Relaxed structures: Mg(OH)2 on Mo0.75W0.25Se2

In the stack, the two sheets are strained by up to about 3% to share a cell.

The stack (H26Mg13Mo9O26Se24W3), relaxed in r2SCAN+rVV10:
101
Lattice="11.3524 0 0 -5.6762 9.8315 0 0 0 24.006" pbc="T T F"
Se 1.892 0 6.989
Se 7.569 -0.001 6.989
Se -0.945 1.639 6.989
Se 4.73 1.638 6.987
Se 1.892 3.277 6.989
Se 7.568 3.278 6.988
Se -0.946 4.916 6.988
Se 4.73 4.916 6.989
Se -3.784 6.554 6.989
Se 1.892 6.555 6.989
Se -0.946 8.192 6.989
Se 4.73 8.193 6.988
Mo 5.674 0.004 8.662
Mo 2.843 1.638 8.663
W 8.515 1.639 8.659
Mo -0.003 3.282 8.663
Mo 5.673 3.273 8.661
Mo -2.832 4.917 8.663
W 2.837 4.916 8.66
Mo -0.002 6.549 8.664
Mo 5.673 6.559 8.663
W -2.838 8.193 8.66
Mo 2.844 8.192 8.663
Mo 5.674 9.827 8.663
Se 7.57 0.001 10.334
Se -0.947 1.639 10.336
Se 4.73 1.637 10.336
Se 1.892 3.277 10.337
Se 7.568 3.277 10.331
Se -0.947 4.917 10.342
Se 4.729 4.915 10.335
Se -3.784 6.556 10.337
Se 1.894 6.553 10.339
Se -0.946 8.193 10.337
Se 4.731 8.193 10.342
Se -3.784 9.83 10.338
H 9.918 0.677 13.022
H 1.62 1.431 13.023
H 4.676 2.185 13.024
H 7.733 2.944 13.021
H -0.563 3.701 13.023
H 2.492 4.453 13.023
H 5.546 5.21 13.02
H -2.746 5.968 13.019
H 0.311 6.723 13.02
H 3.366 7.48 13.018
H 6.422 8.238 13.018
H -1.872 8.993 13.018
H 1.185 9.75 13.021
O 9.912 0.673 13.983
O 1.617 1.428 13.984
O 4.676 2.187 13.985
O 7.733 2.942 13.982
O -0.563 3.701 13.985
O 2.497 4.457 13.984
O 5.553 5.214 13.981
O -2.745 5.966 13.981
O 0.311 6.726 13.982
O 3.367 7.481 13.979
O 6.424 8.238 13.979
O -1.876 8.992 13.979
O 1.18 9.749 13.982
Mg 0.298 0.167 15.023
Mg 3.358 0.917 15.02
Mg 6.426 1.686 15.009
Mg 9.475 2.45 15.02
Mg 1.183 3.195 15.023
Mg 4.249 3.945 15.024
Mg 7.293 4.705 15.005
Mg -0.999 5.475 15.023
Mg 2.069 6.219 15.021
Mg 5.114 6.981 15.005
Mg -3.18 7.731 15.006
Mg -0.13 8.491 15.007
Mg 2.928 9.241 15.007
O 5.112 0.423 16.041
O 8.17 1.178 16.04
O -0.127 1.934 16.043
O 2.93 2.69 16.044
O 5.989 3.447 16.041
O -2.311 4.206 16.041
O 0.747 4.962 16.042
O 3.807 5.716 16.041
O 6.86 6.473 16.037
O -1.437 7.232 16.041
O 1.62 7.982 16.039
O 4.675 8.74 16.04
O -3.622 9.495 16.04
H 5.113 0.422 17.001
H 8.169 1.178 17
H -0.127 1.934 17.003
H 2.931 2.69 17.004
H 5.988 3.447 17.001
H -2.311 4.204 17.001
H 0.747 4.961 17.002
H 3.804 5.717 17.001
H 6.86 6.472 16.997
H -1.437 7.23 17.001
H 1.62 7.985 16.999
H 4.676 8.74 17
H -3.619 9.496 17
